Relaxed structures: Im-3m Cr(100) on Fm-3m NaF(100)

5 cells of Cr(100) on 4 of NaF(100), with [02-1] along [011]; the film is strained by −2.6% and −2.6% in the plane and +2.8% along its normal. The learned potential PET-MAD placed the film on the substrate, for up to three pairs of terminations. DFT then relaxed up to 6 Å on each side of the interface, with the rest of the substrate held and the rest of the film rigid, and the same atoms of each slab alone.

The interface (Cr40F32Na32), relaxed in r2SCAN+rVV10:
104
Lattice="6.4288 0 0 0 6.4288 0 0 0 43.2" pbc="T T F"
Na 1.608 1.605 6.84
Na 4.822 1.605 6.84
F 0.002 3.213 6.803
F 3.216 3.213 6.803
Na 1.608 4.819 6.84
Na 4.822 4.819 6.84
F 0.002 6.427 6.803
F 3.216 6.427 6.803
Na 0.006 0.003 9.114
Na 3.22 0.003 9.114
F 1.615 1.611 9.12
F 4.829 1.611 9.12
Na 0.006 3.217 9.114
Na 3.22 3.217 9.114
F 1.615 4.825 9.12
F 4.829 4.825 9.12
F 0 0 11.408
F 3.214 0 11.408
Na 1.607 1.607 11.408
Na 4.822 1.607 11.408
F 0 3.214 11.408
F 3.214 3.214 11.408
Na 1.607 4.822 11.408
Na 4.822 4.822 11.408
Na 0 0 13.681
Na 3.214 0 13.681
F 1.607 1.607 13.681
F 4.822 1.607 13.681
Na 0 3.214 13.681
Na 3.214 3.214 13.681
F 1.607 4.822 13.681
F 4.822 4.822 13.681
F 0 0 15.954
F 3.214 0 15.954
Na 1.607 1.607 15.954
Na 4.822 1.607 15.954
F 0 3.214 15.954
F 3.214 3.214 15.954
Na 1.607 4.822 15.954
Na 4.822 4.822 15.954
Na 3.214 0.001 18.246
Na 6.426 0.001 18.245
F 1.606 1.608 18.246
F 4.82 1.608 18.25
Na 3.214 3.214 18.246
Na 6.427 3.214 18.246
F 1.606 4.822 18.22
F 4.82 4.822 18.247
Na 1.608 1.608 20.545
Na 4.82 1.609 20.528
F 0.029 3.243 20.549
F 3.186 3.245 20.549
Na 1.607 4.823 20.459
Na 4.82 4.823 20.546
F 0.027 6.401 20.547
F 3.186 6.402 20.549
F 4.822 1.607 22.707
F 1.609 1.6 22.764
F 4.826 4.824 22.767
Na 3.218 0.042 22.9
Na 6.387 0 22.892
Na 0.003 3.167 22.891
Na 3.263 3.212 22.898
F 1.625 4.806 23.542
Cr 1.657 4.78 25.67
Cr 0.378 0.944 25.881
Cr 2.958 2.169 25.88
Cr 5.494 3.481 25.885
Cr 4.268 6.06 25.876
Cr 2.308 0.256 27.309
Cr 4.88 1.556 27.345
Cr 1.025 2.86 27.31
Cr 3.578 4.13 27.308
Cr 6.181 5.413 27.311
Cr 0.384 0.915 28.829
Cr 2.949 2.199 28.828
Cr 5.522 3.488 28.829
Cr 1.667 4.771 28.803
Cr 4.239 6.054 28.828
Cr 2.309 0.269 30.308
Cr 4.881 1.557 30.315
Cr 1.024 2.845 30.308
Cr 3.593 4.128 30.308
Cr 6.169 5.414 30.308
Cr 0.381 0.914 31.792
Cr 2.953 2.2 31.792
Cr 5.524 3.485 31.792
Cr 1.667 4.771 31.792
Cr 4.238 6.057 31.792
Cr 2.31 0.271 33.309
Cr 4.881 1.557 33.309
Cr 1.024 2.842 33.309
Cr 3.595 4.128 33.309
Cr 6.167 5.414 33.309
Cr 0.381 0.914 34.826
Cr 2.953 2.2 34.826
Cr 5.524 3.485 34.826
Cr 1.667 4.771 34.826
Cr 4.238 6.057 34.826
Cr 2.31 0.271 36.343
Cr 4.881 1.557 36.343
Cr 1.024 2.842 36.343
Cr 3.595 4.128 36.343
Cr 6.167 5.414 36.343

The strained slab of Im-3m Cr(100) alone (Cr40), relaxed in r2SCAN+rVV10:
40
Lattice="6.4288 0 0 0 6.4288 0 0 0 24" pbc="T T F"
Cr 0.384 0.912 6.757
Cr 2.956 2.198 6.757
Cr 5.527 3.483 6.757
Cr 1.67 4.769 6.757
Cr 4.241 6.055 6.757
Cr 2.313 0.269 8.255
Cr 4.884 1.555 8.255
Cr 1.027 2.841 8.255
Cr 3.599 4.126 8.255
Cr 6.17 5.412 8.255
Cr 0.384 0.912 9.767
Cr 2.956 2.198 9.767
Cr 5.527 3.483 9.767
Cr 1.67 4.769 9.767
Cr 4.241 6.055 9.767
Cr 2.313 0.269 11.263
Cr 4.884 1.555 11.263
Cr 1.027 2.84 11.263
Cr 3.599 4.126 11.263
Cr 6.17 5.412 11.263
Cr 0.384 0.912 12.758
Cr 2.956 2.197 12.758
Cr 5.527 3.483 12.758
Cr 1.67 4.769 12.758
Cr 4.241 6.055 12.758
Cr 2.313 0.269 14.276
Cr 4.884 1.555 14.276
Cr 1.027 2.84 14.276
Cr 3.599 4.126 14.276
Cr 6.17 5.412 14.276
Cr 0.384 0.912 15.793
Cr 2.956 2.197 15.793
Cr 5.527 3.483 15.793
Cr 1.67 4.769 15.793
Cr 4.241 6.055 15.793
Cr 2.313 0.269 17.31
Cr 4.884 1.555 17.31
Cr 1.027 2.84 17.31
Cr 3.599 4.126 17.31
Cr 6.17 5.412 17.31
